Relaxed surfaces of CsMn4AsTe3 (Amm2)

Miller indices refer to the conventional cell with roughly a = 6.2 Å, b = 6.2 Å, c = 15.1 Å. A slab's termination, or an adsorbate's site, needn't be the most stable one. Unless it was free, the lattice is the bulk crystal's, which may come from another functional.

A (001) slab (4 As, 4 Cs, 16 Mn and 12 Te atoms), relaxed in r2SCAN+rVV10 with the first 10 atoms held:
36
Lattice="8.6375 0 0 0.1446 8.6363 0 0 0 32.2824" pbc="T T F"
As 2.196 2.159 13.745
As 6.587 6.477 13.745
Te 6.514 2.159 13.897
Te 2.268 6.477 13.897
Cs 4.319 0 16.141
Cs 0.072 4.318 16.141
Te 2.196 2.159 18.604
Te 6.514 2.159 18.599
Te 2.268 6.477 18.599
Te 6.587 6.477 18.604
Cs 2.268 6.477 8.564
Te 4.33 0.011 10.647
Te 8.698 4.307 10.647
Te 8.616 0.022 10.651
Te 4.413 4.296 10.651
Mn 2.156 0.089 12.326
Mn 0.126 2.162 12.337
Mn 4.265 2.157 12.337
Mn 2.235 4.229 12.326
Mn 6.555 4.408 12.337
Mn 4.516 6.473 12.326
Mn 8.657 6.482 12.326
Mn 6.618 8.546 12.337
Mn 0.037 2.051 20.29
Mn 4.354 2.268 20.29
Mn 2.294 4.32 20.275
Mn 6.441 4.32 20.289
Mn 4.424 6.414 20.275
Mn 0.112 6.54 20.275
Mn 2.241 8.634 20.275
Mn 6.732 8.634 20.289
As 4.363 4.347 21.683
As 0.173 8.608 21.683
Te 4.353 0.032 21.856
Te 8.676 4.287 21.856
Cs 2.268 6.477 23.851

A (001) slab (2 As, 2 Cs, 8 Mn and 6 Te atoms), relaxed in r2SCAN+rVV10 with the first 7 atoms held:
18
Lattice="6.0563 0 0 0 6.1585 0 0 0 29.8247" pbc="T T F"
Cs 3.028 0 13.684
Te 0 0 16.146
Te 3.028 3.079 16.141
Mn 1.451 1.603 17.822
Mn 4.606 1.603 17.822
Mn 1.451 4.556 17.822
Mn 4.606 4.556 17.822
Te 3.028 0 8.385
Te 0 3.079 8.38
Mn 1.452 1.482 10.033
Mn 4.604 1.482 10.033
Mn 1.452 4.676 10.033
Mn 4.604 4.676 10.033
As 0 0 11.469
Te 3.028 3.079 11.627
As 0 3.079 19.265
Te 3.028 0 19.408
Cs 3.028 3.079 21.378

A (113) slab (4 As, 4 Cs, 16 Mn and 12 Te atoms), relaxed in r2SCAN+rVV10 with the first 18 atoms held:
36
Lattice="8.6375 0 0 2.0509 10.2555 0 0 0 28.1677" pbc="T T F"
Mn 4.265 4.803 11.539
Mn 8.763 4.804 11.538
Te 4.391 2.14 12.154
Te 8.71 2.136 12.151
Cs 4.319 9.123 12.272
As 2.196 5.901 12.433
Te 6.514 6.019 12.529
Mn 2.231 3.496 13.143
Mn 6.551 3.383 13.282
Mn 4.517 2.077 14.886
Mn 8.656 2.076 14.887
Te 2.196 9.668 15.502
Te 6.514 9.665 15.499
Cs 8.71 6.396 15.62
As 6.587 3.174 15.781
Te 2.268 3.292 15.877
Mn 6.622 0.769 16.491
Mn 2.305 0.656 16.63
Mn 4.496 7.533 8.427
Mn 8.565 7.541 8.593
Te 4.327 4.848 8.794
Te 8.686 4.845 8.807
Cs 6.382 1.481 8.969
Te 2.23 8.776 8.977
As 6.498 8.596 9.244
Mn 6.501 6.165 9.795
Mn 2.196 6.167 9.915
Mn 6.489 9.624 18.241
Mn 2.317 9.634 18.251
Cs 4.452 3.747 18.877
Te 2.235 6.967 19.025
Te 6.577 6.963 19.023
As 2.358 0.504 19.117
Te 6.682 0.663 19.251
Mn 8.722 8.302 19.649
Mn 4.407 8.358 19.586

A (015) slab (4 As, 4 Cs, 16 Mn and 12 Te atoms), relaxed in r2SCAN+rVV10 with the first 14 atoms held:
36
Lattice="6.0563 0 0 0 17.3282 0 0 0 27.6094" pbc="T T F"
Mn 1.451 14.19 11.832
Mn 4.606 14.19 11.832
Te 0 1.679 12.433
Te 3.028 12.046 12.49
Cs 3.028 8.281 13.071
Mn 1.451 16.814 13.187
Mn 4.606 16.814 13.187
Te 3.028 4.417 13.842
As 0 14.852 13.768
Mn 1.451 2.334 14.658
Mn 4.606 2.334 14.658
Te 3.028 0.19 15.316
Te 0 7.151 15.259
Cs 3.028 13.752 15.897
Te 3.03 10.7 8.22
Mn 1.568 8.663 9.304
Mn 4.493 8.662 9.303
Te 3.03 6.503 9.495
Te 0 13.578 9.602
Cs 3.028 2.854 10.312
Mn 1.453 11.405 10.333
Mn 4.605 11.405 10.335
As 0.002 9.46 11.04
Te 3.028 16.291 11.029
Mn 1.465 4.989 16.033
Mn 4.591 4.989 16.033
Te 3.021 9.928 16.527
As 0 3.011 16.601
Mn 1.456 7.87 17.465
Mn 4.591 7.871 17.462
Te 3.027 5.739 18.168
Te 0.003 12.841 18.381
Mn 1.342 10.601 18.508
Mn 4.712 10.604 18.496
Cs 3.028 2.028 18.57
As 6.051 8.669 19.31
